Relaxed structures from a DFT study of Mn substituting for Al at the coincidence interface of RuAl(110) with Ti-terminated TiN(111)

They can include metastable forms and reference structures, such as a clean host or a free molecule. Learned potentials proposed many of the starting structures, and made any amorphous part.

A periodic cell (Al77MnN63Ru78Ti84, net moment 2.3 μB), relaxed in r2SCAN with the first 68 atoms held:
303
Lattice="-2.9827 8.4365 0 -17.8964 -4.2182 0 0.049 0.2962 22.4024" pbc="T T T"
N -12.57 -0.913 18.349
N -15.535 -0.338 18.343
N -14.607 4.693 18.337
N -14.542 -3.151 18.364
N -17.485 -2.55 18.403
N -9.612 -1.518 18.416
N -18.515 0.248 18.357
N -7.617 0.705 18.439
N -10.617 1.309 18.4
N -13.598 1.882 18.378
N -16.556 2.457 18.387
N -19.497 3.048 18.406
N -8.658 3.514 18.415
N -11.647 4.104 18.364
N -3.623 5.074 18.389
N -6.622 5.694 18.447
N -4.571 7.875 18.431
N -4.587 0.071 18.464
N -2.596 2.283 18.455
N -5.631 2.909 18.454
N -9.627 6.313 18.472
Ti -12.896 -2.577 19.523
Ti -15.791 -1.997 19.533
Ti -11.995 2.434 19.497
Ti -0.883 2.808 19.515
Ti -14.958 3.036 19.514
Ti -12.997 5.222 19.54
Ti -4.922 6.165 19.546
Ti -7.98 -0.923 19.558
Ti -10.929 -0.317 19.562
Ti -13.887 0.222 19.587
Ti -2.849 0.608 19.623
Ti -16.855 0.752 19.596
Ti -5.904 1.201 19.615
Ti -8.972 1.828 19.593
Ti -3.946 3.429 19.582
Ti -17.883 3.623 19.553
Ti -7.011 4.033 19.61
Ti -10.038 4.619 19.611
Ti -1.94 5.539 19.564
Ti -7.95 6.827 19.589
Ti -2.895 8.449 19.572
Ru -15.34 4.634 21.64
Ru -18.453 4.808 21.649
Ru -12.335 0.42 21.672
Ru -9.36 0.365 21.673
Ru -15.378 0.53 21.69
Ru -18.414 0.641 21.697
Ru -0.652 0.641 21.748
Ru -12.19 4.625 21.726
Ru -3.452 4.836 21.716
Ru -6.486 0.363 21.788
Ru -9.165 4.659 21.817
Ru -6.302 4.822 21.774
Al -10.859 -1.746 21.929
Al -13.932 -1.593 21.899
Al -17.003 -1.483 21.92
Ru -3.638 0.549 21.852
Al -13.752 2.548 21.922
Al -10.732 2.527 21.921
Al -16.845 2.63 21.941
Al -7.798 2.546 21.99
Al -4.996 2.647 22.024
Al -2.088 2.718 21.974
Al -19.919 2.755 21.967
Al -10.791 6.669 22.092
Al -4.99 6.977 22.1
Al -7.888 6.814 22.215
Al -16.953 -3.951 1.533
Ru -15.446 -1.879 1.534
Ru -12.424 -1.935 1.526
Al -16.935 0.246 1.506
Al -13.908 0.188 1.491
Al -10.908 0.158 1.509
Ru -15.398 2.309 1.541
Al -16.917 4.435 1.488
Al -13.889 4.381 1.503
Al -2.03 4.483 1.544
Ru -9.432 -1.961 1.597
Ru -18.443 -1.84 1.587
Al -7.957 0.176 1.604
Al -2.044 0.268 1.625
Ru -12.385 2.272 1.555
Ru -9.415 2.281 1.6
Ru -6.463 2.312 1.647
Ru -18.425 2.363 1.56
Ru -3.51 2.354 1.633
Al -10.885 4.367 1.599
Al -4.967 4.452 1.625
Ru -3.505 6.6 1.633
Al -5.015 0.22 1.682
Al -7.903 4.406 1.668
Ru -9.44 6.495 1.732
Ru -6.46 6.566 1.737
Al -13.922 -1.903 3.645
Ru -18.419 0.224 3.645
Ru -15.422 0.209 3.605
Ru -12.418 0.196 3.614
Ru -18.402 4.439 3.633
Ru -15.413 4.419 3.619
Al -16.918 -1.889 3.679
Al -10.934 -1.913 3.682
Ru -9.443 0.198 3.675
Ru -0.506 0.234 3.693
Al -19.894 2.336 3.722
Al -16.916 2.322 3.66
Al -13.917 2.306 3.657
Al -10.923 2.308 3.706
Al -2.01 2.33 3.743
Ru -12.431 4.404 3.664
Ru -9.442 4.42 3.738
Ru -3.485 4.443 3.71
Ru -6.477 0.199 3.753
Ru -3.491 0.218 3.758
Al -7.951 2.315 3.764
Al -4.98 2.325 3.782
Ru -6.453 4.437 3.759
Al -10.967 6.524 3.762
Al -7.956 6.538 3.833
Al -4.95 6.551 3.792
Al -16.92 0.196 5.703
Al -13.927 0.21 5.674
Al -10.928 0.224 5.734
Al -16.904 4.421 5.734
Ru -18.39 -1.92 5.819
Ru -15.408 -1.914 5.76
Ru -12.424 -1.893 5.764
Ru -9.451 -1.882 5.835
Al -7.969 0.229 5.827
Al -1.979 0.202 5.834
Ru -18.397 2.301 5.803
Ru -15.428 2.315 5.76
Ru -12.445 2.334 5.776
Al -19.876 4.414 5.774
Al -13.929 4.436 5.751
Al -10.963 4.442 5.803
Al -1.991 4.412 5.794
Al -4.976 0.213 5.872
Ru -9.457 2.348 5.851
Ru -6.471 2.33 5.906
Ru -3.478 2.305 5.886
Al -7.969 4.445 5.857
Al -4.964 4.423 5.852
Ru -6.465 6.539 5.911
Ru -3.472 6.523 5.867
Ru -9.462 6.555 5.904
Al -13.884 -1.912 7.835
Ru -15.423 0.179 7.772
Ru -12.443 0.248 7.777
Al -13.98 2.34 7.847
Al -16.857 -1.959 7.89
Al -10.94 -1.865 7.908
Ru -18.373 0.152 7.877
Ru -0.464 0.153 7.927
Ru -9.466 0.275 7.91
Al -16.915 2.296 7.891
Al -11.008 2.369 7.91
Ru -18.375 4.391 7.88
Ru -15.417 4.435 7.867
Ru -12.461 4.467 7.911
Ru -6.475 0.244 7.98
Ru -3.454 0.184 7.978
Al -19.854 2.263 7.97
Al -4.956 2.303 8.029
Al -1.939 2.275 7.98
Al -8.006 2.378 8.01
Ru -6.49 4.444 7.966
Ru -3.464 4.386 7.954
Ru -9.5 4.484 7.952
Al -4.955 6.501 8.009
Al -10.97 6.594 8.005
Mn -7.974 6.56 7.993
Al -13.945 0.226 9.699
Al -16.841 0.063 9.819
Al -11.04 0.371 9.818
Al -19.748 4.323 9.941
Al -1.918 4.291 9.948
Al -16.835 4.394 9.89
Al -14.03 4.496 9.921
Al -1.849 0.089 10
Al -4.922 0.191 10.013
Al -7.991 0.356 9.985
Al -4.993 4.415 9.973
Al -11.105 4.516 9.995
Al -8.083 4.506 9.985
Ru -15.211 -1.946 10.063
Ru -12.362 -1.76 10.124
Ru -15.529 2.22 10.141
Ru -12.667 2.38 10.095
Ru -18.202 -2.034 10.168
Ru -9.487 -1.754 10.244
Ru -18.381 2.206 10.199
Ru -9.647 2.421 10.181
Ru -3.422 6.401 10.222
Ru -6.457 6.511 10.223
Ru -9.503 6.621 10.237
Ru -3.382 2.235 10.264
Ru -6.498 2.412 10.266
Ti -12.954 -2.582 12.299
Ti -16.006 -1.989 12.292
Ti -13.889 0.231 12.324
Ti -11.799 2.437 12.303
Ti -1.044 2.825 12.343
Ti -14.827 3.023 12.304
Ti -17.894 3.629 12.333
Ti -12.867 5.229 12.32
Ti -2.001 5.735 12.35
Ti -4.979 6.304 12.324
Ti -7.949 6.835 12.328
Ti -7.927 -1.062 12.355
Ti -10.875 -0.456 12.356
Ti -3.063 0.614 12.38
Ti -16.917 0.893 12.368
Ti -5.956 1.196 12.389
Ti -8.838 1.836 12.372
Ti -3.954 3.43 12.362
Ti -6.881 4.02 12.398
Ti -9.843 4.623 12.416
Ti -3.059 8.466 12.401
N -12.211 0.743 13.441
N -11.239 -2.084 13.475
N -14.269 -1.45 13.451
N -17.266 -0.818 13.484
N -9.242 0.138 13.497
N -1.369 1.17 13.513
N -15.216 1.363 13.468
N -4.311 1.769 13.549
N -18.215 1.982 13.526
N -10.19 2.952 13.548
N -13.179 3.541 13.497
N -2.34 4.008 13.508
N -16.208 4.147 13.459
N -5.282 4.597 13.525
N -19.243 4.774 13.461
N -8.239 5.174 13.534
N -11.22 5.747 13.514
N -6.284 -0.469 13.564
N -7.229 2.363 13.576
N -3.323 6.808 13.559
N -6.303 7.392 13.572
Ti -14.587 -3.134 14.643
Ti -17.563 -2.52 14.687
Ti -9.575 -1.544 14.701
Ti -12.574 -0.93 14.673
Ti -15.573 -0.321 14.668
Ti -18.568 0.301 14.701
Ti -7.614 0.677 14.742
Ti -10.568 1.276 14.689
Ti -13.542 1.863 14.655
Ti -2.644 2.297 14.721
Ti -16.534 2.492 14.677
Ti -19.526 3.115 14.707
Ti -11.566 4.094 14.723
Ti -14.567 4.701 14.672
Ti -3.639 5.133 14.717
Ti -6.616 5.709 14.726
Ti -9.577 6.296 14.732
Ti -4.633 7.932 14.748
Ti -4.642 0.085 14.77
Ti -5.607 2.893 14.759
Ti -8.572 3.499 14.764
N -12.906 -2.605 15.907
N -15.884 -2.003 15.922
N -10.922 -0.39 15.934
N -13.902 0.207 15.909
N -16.881 0.807 15.927
N -11.912 2.414 15.933
N -14.894 3.014 15.915
N -17.874 3.626 15.931
N -12.909 5.235 15.935
N -7.933 -0.99 15.979
N -2.972 0.624 15.993
N -5.949 1.225 16.007
N -8.928 1.821 15.977
N -0.977 2.823 15.955
N -3.964 3.431 15.982
N -6.943 4.042 15.999
N -9.925 4.642 15.98
N -1.971 5.637 15.958
N -4.957 6.249 15.988
N -7.935 6.849 16.005
N -2.964 8.452 15.96
Ti -14.213 -1.465 17.144
Ti -13.266 3.557 17.148
Ti -11.241 -2.057 17.171
Ti -17.206 -0.875 17.168
Ti -6.282 -0.45 17.24
Ti -9.281 0.164 17.214
Ti -12.26 0.759 17.183
Ti -1.291 1.14 17.228
Ti -15.222 1.345 17.189
Ti -18.197 1.922 17.198
Ti -7.27 2.356 17.24
Ti -10.272 2.963 17.19
Ti -2.313 3.941 17.207
Ti -16.231 4.163 17.155
Ti -5.304 4.565 17.237
Ti -19.194 4.759 17.193
Ti -11.268 5.78 17.223
Ti -3.27 6.755 17.214
Ti -6.265 7.377 17.247
Ti -4.267 1.754 17.271
Ti -8.296 5.193 17.258

A periodic cell (Al77MnN63Ru78Ti84, net moment 2.4 μB), relaxed in r2SCAN with the first 68 atoms held:
303
Lattice="-2.9827 8.4365 0 -17.8964 -4.2182 0 0.049 0.2962 22.4024" pbc="T T T"
N -12.57 -0.913 18.349
N -15.535 -0.338 18.343
N -14.607 4.693 18.337
N -14.542 -3.151 18.364
N -17.485 -2.55 18.403
N -9.612 -1.518 18.416
N -18.515 0.248 18.357
N -7.617 0.705 18.439
N -10.617 1.309 18.4
N -13.598 1.882 18.378
N -16.556 2.457 18.387
N -19.497 3.048 18.406
N -8.658 3.514 18.415
N -11.647 4.104 18.364
N -3.623 5.074 18.389
N -6.622 5.694 18.447
N -4.571 7.875 18.431
N -4.587 0.071 18.464
N -2.596 2.283 18.455
N -5.631 2.909 18.454
N -9.627 6.313 18.472
Ti -12.896 -2.577 19.523
Ti -15.791 -1.997 19.533
Ti -11.995 2.434 19.497
Ti -0.883 2.808 19.515
Ti -14.958 3.036 19.514
Ti -12.997 5.222 19.54
Ti -4.922 6.165 19.546
Ti -7.98 -0.923 19.558
Ti -10.929 -0.317 19.562
Ti -13.887 0.222 19.587
Ti -2.849 0.608 19.623
Ti -16.855 0.752 19.596
Ti -5.904 1.201 19.615
Ti -8.972 1.828 19.593
Ti -3.946 3.429 19.582
Ti -17.883 3.623 19.553
Ti -7.011 4.033 19.61
Ti -10.038 4.619 19.611
Ti -1.94 5.539 19.564
Ti -7.95 6.827 19.589
Ti -2.895 8.449 19.572
Ru -15.34 4.634 21.64
Ru -18.453 4.808 21.649
Ru -12.335 0.42 21.672
Ru -9.36 0.365 21.673
Ru -15.378 0.53 21.69
Ru -18.414 0.641 21.697
Ru -0.652 0.641 21.748
Ru -12.19 4.625 21.726
Ru -3.452 4.836 21.716
Ru -6.486 0.363 21.788
Ru -9.165 4.659 21.817
Ru -6.302 4.822 21.774
Al -10.859 -1.746 21.929
Al -13.932 -1.593 21.899
Al -17.003 -1.483 21.92
Ru -3.638 0.549 21.852
Al -13.752 2.548 21.922
Al -10.732 2.527 21.921
Al -16.845 2.63 21.941
Al -7.798 2.546 21.99
Al -4.996 2.647 22.024
Al -2.088 2.718 21.974
Al -19.919 2.755 21.967
Al -10.791 6.669 22.092
Al -4.99 6.977 22.1
Al -7.888 6.814 22.215
Al -16.953 -3.952 1.534
Ru -15.447 -1.878 1.534
Ru -12.423 -1.934 1.526
Al -16.934 0.246 1.507
Al -13.909 0.188 1.492
Al -10.907 0.157 1.508
Ru -15.398 2.31 1.541
Al -16.917 4.436 1.488
Al -13.889 4.381 1.504
Al -2.03 4.484 1.546
Ru -9.429 -1.961 1.602
Ru -18.443 -1.842 1.587
Al -7.956 0.177 1.602
Al -2.045 0.269 1.628
Ru -12.385 2.273 1.556
Ru -9.415 2.28 1.6
Ru -6.463 2.315 1.646
Ru -18.422 2.363 1.555
Ru -3.51 2.356 1.635
Al -10.885 4.366 1.599
Al -4.968 4.453 1.627
Ru -3.508 6.6 1.636
Al -5.016 0.221 1.68
Al -7.902 4.408 1.664
Ru -9.444 6.495 1.729
Ru -6.46 6.568 1.738
Al -13.922 -1.901 3.644
Ru -18.417 0.223 3.646
Ru -15.423 0.21 3.606
Ru -12.419 0.197 3.614
Ru -18.4 4.442 3.632
Ru -15.413 4.42 3.619
Al -16.921 -1.89 3.679
Al -10.935 -1.912 3.683
Ru -9.441 0.196 3.674
Ru -6.478 0.21 3.748
Ru -0.507 0.228 3.698
Al -19.88 2.339 3.705
Al -16.918 2.323 3.66
Al -13.917 2.308 3.658
Al -10.925 2.307 3.706
Al -2.011 2.333 3.744
Ru -12.429 4.407 3.665
Ru -9.443 4.413 3.733
Ru -3.485 4.453 3.715
Ru -3.495 0.221 3.76
Al -7.95 2.317 3.763
Al -4.977 2.329 3.782
Ru -6.457 4.441 3.758
Al -10.952 6.527 3.779
Al -7.97 6.54 3.82
Al -4.963 6.553 3.806
Al -16.922 0.199 5.706
Al -13.928 0.212 5.675
Al -10.929 0.226 5.731
Al -16.906 4.422 5.735
Ru -18.389 -1.924 5.824
Ru -15.407 -1.911 5.758
Ru -12.426 -1.891 5.765
Ru -9.458 -1.88 5.837
Al -7.964 0.228 5.831
Al -1.981 0.2 5.839
Ru -18.405 2.303 5.803
Ru -15.43 2.317 5.759
Ru -12.443 2.337 5.778
Ru -9.456 2.344 5.845
Al -19.872 4.418 5.771
Al -13.932 4.436 5.751
Al -10.958 4.446 5.807
Al -1.986 4.41 5.79
Al -4.982 0.222 5.868
Ru -6.473 2.338 5.9
Ru -3.481 2.312 5.894
Al -7.971 4.443 5.853
Al -4.968 4.431 5.855
Ru -6.46 6.542 5.911
Ru -3.468 6.523 5.875
Ru -9.458 6.556 5.896
Al -13.886 -1.904 7.834
Ru -15.423 0.188 7.774
Ru -12.443 0.257 7.775
Al -13.982 2.348 7.848
Al -16.848 -1.943 7.889
Al -10.945 -1.864 7.909
Ru -18.381 0.149 7.879
Ru -0.457 0.147 7.925
Ru -9.473 0.271 7.91
Al -16.92 2.297 7.89
Al -10.998 2.384 7.912
Ru -18.38 4.396 7.881
Ru -15.424 4.439 7.867
Ru -3.46 4.393 7.946
Ru -12.467 4.472 7.911
Ru -3.451 0.189 7.976
Ru -6.473 0.251 7.988
Al -19.858 2.264 7.973
Al -4.977 2.326 8.03
Al -1.937 2.255 7.984
Al -8.005 2.359 8.008
Ru -6.487 4.449 7.967
Ru -9.494 4.478 7.956
Mn -4.953 6.506 7.976
Al -10.974 6.594 8.002
Al -7.971 6.566 8.024
Al -13.945 0.233 9.699
Al -16.846 0.069 9.818
Al -11.045 0.377 9.82
Al -19.745 4.328 9.944
Al -16.84 4.398 9.89
Al -14.035 4.501 9.922
Al -1.851 0.082 9.991
Al -4.92 0.205 10.018
Al -7.991 0.357 9.985
Al -1.918 4.291 9.95
Al -4.99 4.429 9.967
Al -11.102 4.52 9.991
Al -8.085 4.501 9.993
Ru -15.212 -1.939 10.063
Ru -12.366 -1.754 10.124
Ru -15.533 2.224 10.142
Ru -12.669 2.387 10.095
Ru -18.2 -2.034 10.164
Ru -9.49 -1.752 10.242
Ru -18.385 2.209 10.204
Ru -9.646 2.421 10.187
Ru -3.418 6.407 10.212
Ru -6.459 6.518 10.222
Ru -9.5 6.628 10.246
Ru -3.382 2.241 10.26
Ru -6.498 2.42 10.271
Ti -12.951 -2.583 12.299
Ti -16.006 -1.989 12.292
Ti -13.888 0.229 12.324
Ti -11.799 2.436 12.304
Ti -1.046 2.823 12.342
Ti -14.825 3.022 12.304
Ti -17.893 3.627 12.333
Ti -12.865 5.227 12.32
Ti -4.983 6.303 12.319
Ti -7.953 6.833 12.333
Ti -7.925 -1.065 12.353
Ti -10.874 -0.458 12.356
Ti -3.064 0.614 12.379
Ti -16.916 0.891 12.368
Ti -5.958 1.195 12.392
Ti -8.839 1.832 12.375
Ti -3.955 3.43 12.358
Ti -6.879 4.019 12.399
Ti -9.843 4.622 12.417
Ti -1.998 5.733 12.355
Ti -3.058 8.464 12.4
N -12.211 0.742 13.441
N -11.238 -2.086 13.475
N -14.268 -1.451 13.45
N -17.267 -0.82 13.483
N -9.242 0.136 13.498
N -1.37 1.168 13.511
N -15.215 1.361 13.468
N -4.312 1.769 13.55
N -18.214 1.981 13.527
N -10.189 2.951 13.549
N -13.179 3.54 13.498
N -2.341 4.007 13.507
N -16.207 4.146 13.46
N -5.281 4.597 13.525
N -19.242 4.773 13.46
N -8.239 5.172 13.537
N -11.22 5.746 13.515
N -6.285 -0.469 13.566
N -7.23 2.363 13.576
N -3.323 6.806 13.557
N -6.302 7.392 13.572
Ti -14.587 -3.135 14.643
Ti -17.564 -2.521 14.686
Ti -9.574 -1.545 14.7
Ti -12.573 -0.931 14.673
Ti -15.573 -0.322 14.668
Ti -18.568 0.3 14.701
Ti -7.613 0.676 14.743
Ti -10.569 1.275 14.69
Ti -13.541 1.862 14.656
Ti -2.643 2.296 14.72
Ti -16.533 2.491 14.677
Ti -19.525 3.114 14.707
Ti -11.565 4.092 14.724
Ti -14.566 4.7 14.673
Ti -3.64 5.133 14.717
Ti -6.616 5.709 14.726
Ti -9.577 6.296 14.733
Ti -4.632 7.931 14.748
Ti -4.641 0.084 14.77
Ti -5.606 2.893 14.758
Ti -8.572 3.498 14.765
N -12.906 -2.606 15.907
N -15.883 -2.004 15.922
N -10.921 -0.391 15.934
N -13.902 0.206 15.909
N -16.88 0.807 15.927
N -11.912 2.414 15.934
N -14.894 3.013 15.915
N -17.874 3.625 15.932
N -12.909 5.235 15.936
N -7.934 -0.99 15.98
N -2.971 0.623 15.992
N -5.948 1.225 16.007
N -8.928 1.82 15.978
N -0.977 2.822 15.954
N -3.964 3.43 15.982
N -6.943 4.042 15.999
N -9.925 4.641 15.98
N -1.971 5.637 15.958
N -4.957 6.249 15.988
N -7.935 6.849 16.005
N -2.964 8.451 15.96
Ti -14.213 -1.466 17.144
Ti -13.266 3.557 17.149
Ti -11.241 -2.057 17.171
Ti -17.206 -0.876 17.167
Ti -6.282 -0.45 17.241
Ti -9.281 0.164 17.214
Ti -12.26 0.759 17.183
Ti -1.291 1.14 17.227
Ti -15.222 1.345 17.189
Ti -18.197 1.922 17.198
Ti -7.27 2.356 17.24
Ti -10.272 2.962 17.19
Ti -2.313 3.941 17.207
Ti -16.231 4.162 17.155
Ti -5.304 4.565 17.238
Ti -19.194 4.759 17.193
Ti -11.268 5.78 17.223
Ti -3.269 6.755 17.214
Ti -6.265 7.377 17.246
Ti -4.267 1.754 17.271
Ti -8.296 5.193 17.258

A periodic cell (Al77MnN63Ru78Ti84, net moment 2.5 μB), relaxed in r2SCAN with the first 68 atoms held:
303
Lattice="-2.9827 8.4365 0 -17.8964 -4.2182 0 0.049 0.2962 22.4024" pbc="T T T"
N -12.57 -0.913 18.349
N -15.535 -0.338 18.343
N -14.607 4.693 18.337
N -14.542 -3.151 18.364
N -17.485 -2.55 18.403
N -9.612 -1.518 18.416
N -18.515 0.248 18.357
N -7.617 0.705 18.439
N -10.617 1.309 18.4
N -13.598 1.882 18.378
N -16.556 2.457 18.387
N -19.497 3.048 18.406
N -8.658 3.514 18.415
N -11.647 4.104 18.364
N -3.623 5.074 18.389
N -6.622 5.694 18.447
N -4.571 7.875 18.431
N -4.587 0.071 18.464
N -2.596 2.283 18.455
N -5.631 2.909 18.454
N -9.627 6.313 18.472
Ti -12.896 -2.577 19.523
Ti -15.791 -1.997 19.533
Ti -11.995 2.434 19.497
Ti -0.883 2.808 19.515
Ti -14.958 3.036 19.514
Ti -12.997 5.222 19.54
Ti -4.922 6.165 19.546
Ti -7.98 -0.923 19.558
Ti -10.929 -0.317 19.562
Ti -13.887 0.222 19.587
Ti -2.849 0.608 19.623
Ti -16.855 0.752 19.596
Ti -5.904 1.201 19.615
Ti -8.972 1.828 19.593
Ti -3.946 3.429 19.582
Ti -17.883 3.623 19.553
Ti -7.011 4.033 19.61
Ti -10.038 4.619 19.611
Ti -1.94 5.539 19.564
Ti -7.95 6.827 19.589
Ti -2.895 8.449 19.572
Ru -15.34 4.634 21.64
Ru -18.453 4.808 21.649
Ru -12.335 0.42 21.672
Ru -9.36 0.365 21.673
Ru -15.378 0.53 21.69
Ru -18.414 0.641 21.697
Ru -0.652 0.641 21.748
Ru -12.19 4.625 21.726
Ru -3.452 4.836 21.716
Ru -6.486 0.363 21.788
Ru -9.165 4.659 21.817
Ru -6.302 4.822 21.774
Al -10.859 -1.746 21.929
Al -13.932 -1.593 21.899
Al -17.003 -1.483 21.92
Ru -3.638 0.549 21.852
Al -13.752 2.548 21.922
Al -10.732 2.527 21.921
Al -16.845 2.63 21.941
Al -7.798 2.546 21.99
Al -4.996 2.647 22.024
Al -2.088 2.718 21.974
Al -19.919 2.755 21.967
Al -10.791 6.669 22.092
Al -4.99 6.977 22.1
Al -7.888 6.814 22.215
Al -16.955 -3.952 1.532
Ru -15.45 -1.879 1.528
Ru -12.425 -1.935 1.524
Al -16.936 0.246 1.507
Al -13.91 0.188 1.495
Al -10.909 0.156 1.514
Ru -15.399 2.31 1.542
Al -16.918 4.436 1.488
Al -13.89 4.381 1.508
Al -2.032 4.484 1.543
Ru -9.43 -1.963 1.6
Ru -18.445 -1.841 1.587
Al -7.958 0.173 1.602
Al -2.046 0.268 1.624
Ru -12.386 2.272 1.556
Ru -9.416 2.276 1.6
Ru -6.464 2.311 1.645
Ru -18.426 2.361 1.56
Ru -3.511 2.355 1.633
Al -10.885 4.365 1.6
Al -4.968 4.452 1.622
Ru -3.509 6.6 1.639
Al -5.017 0.219 1.676
Al -7.904 4.404 1.665
Ru -9.439 6.493 1.73
Ru -6.461 6.566 1.74
Al -13.936 -1.905 3.63
Ru -18.421 0.223 3.645
Ru -15.426 0.21 3.607
Ru -12.423 0.189 3.622
Ru -18.407 4.435 3.631
Ru -15.417 4.423 3.623
Al -16.921 -1.891 3.677
Al -10.937 -1.916 3.679
Ru -9.443 0.188 3.679
Ru -6.476 0.204 3.745
Ru -0.511 0.23 3.694
Al -19.896 2.334 3.722
Al -16.917 2.322 3.66
Al -13.917 2.306 3.66
Al -10.928 2.302 3.706
Al -2.011 2.33 3.741
Ru -12.429 4.409 3.669
Ru -9.442 4.409 3.735
Ru -3.489 4.444 3.709
Ru -3.496 0.222 3.754
Al -7.956 2.311 3.763
Al -4.981 2.325 3.779
Ru -6.457 4.431 3.752
Al -10.946 6.522 3.764
Al -7.96 6.535 3.836
Al -4.966 6.55 3.81
Al -16.922 0.193 5.706
Al -13.933 0.206 5.676
Al -10.933 0.214 5.737
Al -16.911 4.418 5.73
Ru -18.394 -1.923 5.819
Ru -15.407 -1.915 5.755
Ru -12.418 -1.899 5.775
Ru -9.462 -1.887 5.842
Al -7.963 0.222 5.824
Al -1.985 0.199 5.835
Ru -18.402 2.298 5.802
Ru -15.434 2.315 5.764
Ru -12.445 2.329 5.788
Al -19.876 4.415 5.773
Al -13.933 4.431 5.752
Al -10.962 4.436 5.806
Al -1.994 4.408 5.791
Al -4.984 0.211 5.87
Ru -9.458 2.334 5.852
Ru -6.474 2.327 5.892
Ru -3.485 2.306 5.881
Al -7.972 4.438 5.855
Al -4.971 4.423 5.852
Ru -9.476 6.548 5.895
Ru -6.467 6.537 5.906
Ru -3.467 6.521 5.868
Al -13.888 -1.908 7.831
Ru -15.423 0.181 7.775
Ru -12.448 0.247 7.776
Al -16.857 -1.96 7.888
Mn -10.943 -1.856 7.908
Ru -18.38 0.142 7.876
Ru -0.459 0.149 7.926
Ru -9.471 0.267 7.9
Al -16.927 2.283 7.891
Al -13.995 2.349 7.852
Al -10.998 2.37 7.914
Ru -18.372 4.388 7.88
Ru -15.426 4.44 7.86
Ru -12.479 4.472 7.91
Ru -6.488 0.247 7.987
Ru -3.462 0.19 7.98
Al -19.856 2.26 7.97
Al -4.974 2.312 8.024
Al -1.952 2.259 7.98
Al -7.989 2.379 8.01
Ru -6.49 4.443 7.971
Ru -3.464 4.384 7.952
Ru -9.511 4.472 7.957
Al -4.953 6.503 8.006
Al -10.985 6.588 8.005
Al -7.984 6.56 8.02
Al -13.953 0.234 9.702
Al -16.847 0.061 9.818
Al -11.045 0.364 9.811
Al -19.748 4.323 9.94
Al -1.922 4.287 9.948
Al -16.84 4.393 9.891
Al -14.042 4.511 9.919
Al -1.853 0.089 9.995
Al -4.928 0.2 10.016
Al -8 0.355 9.987
Al -4.996 4.415 9.973
Al -11.108 4.513 9.994
Al -8.09 4.496 9.991
Ru -15.211 -1.945 10.062
Ru -12.384 -1.753 10.114
Ru -15.539 2.221 10.141
Ru -12.674 2.387 10.092
Ru -18.205 -2.037 10.167
Ru -9.496 -1.759 10.235
Ru -18.385 2.204 10.198
Ru -9.651 2.412 10.184
Ru -3.425 6.401 10.217
Ru -6.464 6.514 10.225
Ru -9.509 6.623 10.246
Ru -3.39 2.236 10.266
Ru -6.502 2.412 10.275
Ti -12.946 -2.586 12.301
Ti -16.003 -1.989 12.293
Ti -10.868 -0.456 12.35
Ti -13.888 0.229 12.325
Ti -11.797 2.437 12.299
Ti -1.043 2.825 12.342
Ti -14.823 3.022 12.301
Ti -17.892 3.627 12.334
Ti -12.864 5.228 12.317
Ti -2 5.735 12.349
Ti -4.983 6.303 12.318
Ti -7.949 6.833 12.329
Ti -7.919 -1.063 12.357
Ti -3.063 0.616 12.381
Ti -16.916 0.892 12.367
Ti -5.955 1.198 12.393
Ti -8.837 1.835 12.374
Ti -3.952 3.432 12.362
Ti -6.879 4.02 12.401
Ti -9.842 4.622 12.417
Ti -3.059 8.465 12.399
N -14.266 -1.452 13.45
N -12.21 0.741 13.438
N -11.235 -2.085 13.472
N -17.265 -0.819 13.483
N -9.24 0.137 13.497
N -1.369 1.169 13.512
N -15.214 1.362 13.467
N -18.214 1.981 13.525
N -10.189 2.952 13.548
N -13.178 3.54 13.496
N -2.339 4.008 13.508
N -16.206 4.146 13.459
N -5.28 4.598 13.527
N -19.242 4.773 13.46
N -8.238 5.173 13.537
N -11.219 5.747 13.515
N -6.284 -0.469 13.566
N -4.31 1.77 13.551
N -7.228 2.364 13.578
N -3.322 6.808 13.557
N -6.302 7.393 13.572
Ti -14.587 -3.134 14.643
Ti -17.563 -2.521 14.687
Ti -9.574 -1.544 14.699
Ti -12.572 -0.931 14.671
Ti -15.572 -0.322 14.668
Ti -18.567 0.302 14.701
Ti -7.613 0.677 14.744
Ti -10.568 1.275 14.688
Ti -13.54 1.862 14.655
Ti -2.643 2.297 14.722
Ti -16.532 2.492 14.677
Ti -19.524 3.115 14.707
Ti -11.565 4.093 14.722
Ti -14.566 4.699 14.672
Ti -3.639 5.134 14.716
Ti -6.615 5.71 14.725
Ti -9.575 6.296 14.733
Ti -4.632 7.931 14.747
Ti -4.641 0.085 14.771
Ti -5.606 2.894 14.76
Ti -8.571 3.499 14.765
N -12.905 -2.606 15.906
N -15.883 -2.004 15.922
N -10.921 -0.391 15.933
N -13.901 0.207 15.909
N -16.88 0.807 15.927
N -11.911 2.414 15.933
N -14.893 3.013 15.914
N -17.873 3.625 15.931
N -12.909 5.235 15.935
N -7.933 -0.99 15.98
N -2.971 0.624 15.993
N -5.948 1.225 16.008
N -8.928 1.821 15.978
N -0.976 2.823 15.955
N -3.963 3.431 15.983
N -6.943 4.042 15.999
N -9.925 4.641 15.98
N -1.97 5.637 15.957
N -4.957 6.249 15.988
N -7.935 6.849 16.006
N -2.964 8.451 15.96
Ti -14.213 -1.465 17.144
Ti -13.266 3.557 17.148
Ti -11.24 -2.057 17.17
Ti -17.206 -0.876 17.167
Ti -6.282 -0.45 17.241
Ti -9.281 0.164 17.214
Ti -12.26 0.759 17.182
Ti -1.29 1.14 17.228
Ti -15.221 1.345 17.189
Ti -18.197 1.922 17.198
Ti -7.27 2.356 17.241
Ti -10.272 2.962 17.189
Ti -2.313 3.941 17.208
Ti -16.231 4.162 17.156
Ti -5.304 4.565 17.237
Ti -19.193 4.759 17.193
Ti -11.268 5.78 17.223
Ti -3.269 6.755 17.213
Ti -6.265 7.378 17.247
Ti -4.267 1.754 17.272
Ti -8.296 5.193 17.259
